Relaxed structures from a DFT study of these cases:
- bulk polar (Pca21) HfO2; stress-free
- bulk fcc Ir; stress-free
- a shorted capacitor of polar (Pca21) HfO2 (001) between Ir(111) electrodes; 8 cation planes thick, fcc Ir strained to fit the film, abrupt single-domain model

They can include metastable forms, forms that only their symmetry keeps from distorting, and reference structures, such as a clean host or a free molecule. Many lattices were held, and may come from another functional. Learned potentials proposed many of the starting structures, and made any amorphous part.

A periodic stack of film and electrode (16 Hf, 20 Ir and 32 O atoms), relaxed in r2SCAN+rVV10 with its third lattice vector free:
68
Lattice="0 5.0118 0 -5.2214 0 0 -1.6777 -1.1094 31.8784" pbc="T T T"
O -1.916 0.884 0.617
O -4.526 1.558 0.617
O -1.253 3.518 1.245
O -3.864 3.934 1.245
Hf -5.052 2.54 2.481
Hf -2.442 4.912 2.481
O -0.686 0.843 3.158
O -3.296 1.597 3.159
O -1.384 3.518 3.739
O -3.995 3.933 3.739
Hf -5.398 -0.13 5.006
Hf -2.788 2.57 5.006
O -1.939 0.847 5.668
O -4.549 1.593 5.669
O -1.24 3.516 6.261
O -3.851 3.936 6.261
Hf -2.441 -0.122 7.521
Hf -5.052 2.562 7.521
O -0.679 0.843 8.182
O -3.289 1.598 8.183
O -1.378 3.515 8.778
O -3.989 3.937 8.778
Hf -5.4 -0.122 10.036
Hf -2.79 2.565 10.036
O -1.949 0.834 10.682
O -4.56 1.609 10.682
O -1.245 3.512 11.299
O -3.855 3.943 11.299
Hf -2.432 -0.121 12.546
Hf -5.044 2.565 12.546
O -5.861 0.806 13.147
O -3.251 1.638 13.146
O -1.356 3.498 13.825
O -3.967 3.958 13.826
Hf -5.42 -0.112 15.038
Hf -2.811 2.557 15.036
O -2.015 0.764 15.537
O -4.623 1.679 15.541
O -1.322 3.472 16.382
O -3.934 3.98 16.384
Hf -2.448 -0.12 17.496
Hf -5.059 2.568 17.511
O -5.855 0.776 17.825
O -3.246 1.666 17.84
Ir -5.819 1.089 19.925
Ir -3.216 1.267 19.937
Ir -4.457 3.737 19.97
Ir -1.859 3.686 19.962
Ir -1.89 0.338 22.131
Ir -4.492 0.386 22.135
Ir -5.775 2.774 22.122
Ir -3.164 2.826 22.148
Ir -5.794 -0.579 24.316
Ir -3.182 -0.563 24.325
Ir -1.87 1.944 24.347
Ir -4.481 1.945 24.354
Ir -3.185 1.081 26.549
Ir -4.486 3.546 26.547
Ir -1.876 3.548 26.549
Ir -5.794 1.065 26.551
Ir -1.873 0.12 28.707
Ir -4.48 0.173 28.705
Ir -5.787 2.661 28.703
Ir -3.178 2.67 28.703
O -3.163 2.568 30.684
O -5.773 2.67 30.683
Hf -4.468 1.519 31.862
Hf -1.858 3.715 31.863
